Relaxed structures: Ge/Si0.46875Ge0.53125 on Si0.03Ge0.97(001)

Each layer is strained to the substrate's lattice, and an alloy is one quasirandom cell.

Bulk Si0.46875Ge0.53125, strained in its (001) plane (17 Ge and 15 Si atoms), relaxed in r2SCAN+rVV10:
32
Lattice="7.9818 0 0 0 7.9818 0 0 0 10.9252" pbc="T T T"
Ge 4.026 0.012 0.648
Ge 3.963 3.98 0.648
Ge 7.947 0.014 0.707
Ge 0.026 3.978 0.707
Ge 2.012 0.004 2.054
Si 5.969 0.03 2.075
Si 2.012 3.986 2.054
Ge 5.968 3.961 2.076
Ge 2.026 2.026 3.436
Si 5.955 1.966 3.436
Ge 2.026 5.955 3.438
Ge 5.956 6.018 3.438
Si 4.016 1.994 4.799
Ge 7.954 1.995 4.801
Ge -0.001 5.986 4.838
Si 3.992 5.986 4.831
Si 3.967 0.011 6.124
Si 4.025 3.979 6.124
Si 0.025 0.012 6.178
Si 7.95 3.977 6.178
Si 2.011 0.031 7.484
Ge 5.971 0.027 7.49
Ge 2.011 3.96 7.483
Si 5.972 3.964 7.491
Si 2.026 1.967 8.853
Si 5.956 2.024 8.854
Ge 2.027 6.017 8.855
Ge 5.955 5.956 8.856
Ge 0 1.996 10.187
Si 3.991 1.996 10.188
Si 3.995 5.987 10.237
Ge 7.978 5.987 10.24

A superlattice of the two layers (76 Ge and 20 Si atoms), relaxed in r2SCAN:
96
Lattice="7.9818 0 0 0 7.9818 0 0 0 33.3547" pbc="T T T"
Ge 0.002 0.004 0.734
Ge 3.99 0.002 0.695
Ge 4.002 3.988 0.695
Ge 7.972 3.986 0.734
Ge 2.005 0.005 2.131
Ge 5.977 -0.001 2.131
Ge 2.005 3.985 2.122
Ge 5.978 3.991 2.14
Ge 2 1.997 3.543
Ge 5.982 1.994 3.544
Ge 2 5.984 3.534
Ge 5.983 5.987 3.544
Ge 0.002 5.986 4.949
Ge 0 1.995 4.951
Ge 3.991 1.995 4.958
Ge 3.99 5.986 4.955
Ge 0.002 -0.001 6.363
Ge 3.99 -0.001 6.367
Ge 0.001 3.991 6.363
Ge 3.991 3.991 6.367
Ge 1.995 0 7.778
Ge 5.987 0 7.777
Ge 1.995 3.991 7.778
Ge 5.987 3.991 7.777
Ge 1.996 1.995 9.19
Ge 5.986 1.996 9.19
Ge 1.996 5.987 9.19
Ge 5.986 5.986 9.19
Ge 0.001 1.996 10.601
Ge 3.99 1.996 10.603
Ge 0 5.987 10.601
Ge 3.991 5.987 10.602
Ge 3.992 0 12.015
Ge 7.981 0 12.012
Ge 0.002 3.992 12.012
Ge 3.989 3.992 12.015
Ge 5.988 0 13.429
Ge 1.994 3.993 13.432
Ge 5.988 3.992 13.42
Ge 1.993 7.98 13.423
Ge 1.991 1.99 14.834
Ge 5.991 2.002 14.833
Ge 1.99 5.993 14.845
Ge 5.991 5.981 14.835
Ge 3.991 1.996 16.238
Ge 3.997 5.987 16.246
Ge 0 1.996 16.254
Ge 7.976 5.987 16.263
Ge 4.021 0.004 17.657
Ge 7.951 0.005 17.678
Ge 0.02 3.987 17.677
Ge 3.969 3.988 17.657
Si 2.002 3.992 19.036
Ge 2.003 7.98 19.044
Si 5.978 0.025 19.059
Ge 5.977 3.966 19.067
Ge 2.023 2.028 20.414
Si 5.959 1.965 20.415
Ge 2.023 5.954 20.426
Ge 5.959 6.019 20.426
Si 4.016 1.994 21.771
Ge 7.954 1.994 21.781
Ge -0.001 5.986 21.822
Si 3.992 5.986 21.81
Si 3.966 0.012 23.095
Si 4.025 3.978 23.095
Si 0.025 0.013 23.154
Si 7.95 3.977 23.153
Si 2.011 0.032 24.452
Ge 5.97 0.027 24.458
Ge 2.012 3.96 24.452
Si 5.971 3.963 24.458
Si 2.026 1.967 25.815
Si 5.956 2.024 25.816
Ge 2.026 6.018 25.819
Ge 5.955 5.955 25.819
Ge 0 1.996 27.147
Si 3.991 1.996 27.144
Si 3.995 5.987 27.196
Ge 7.977 5.987 27.203
Ge 4.027 0.014 28.526
Ge 3.961 3.979 28.526
Ge 7.945 0.016 28.591
Ge 0.028 3.976 28.591
Ge 2.014 0.006 29.928
Si 2.014 3.983 29.937
Si 5.966 0.033 29.958
Ge 5.966 3.958 29.95
Ge 2.033 2.021 31.317
Si 5.949 1.971 31.317
Ge 2.033 5.96 31.307
Ge 5.949 6.012 31.307
Si 4.017 1.994 32.684
Ge 7.954 1.994 32.666
Ge -0.001 5.986 32.685
Si 3.992 5.986 32.699
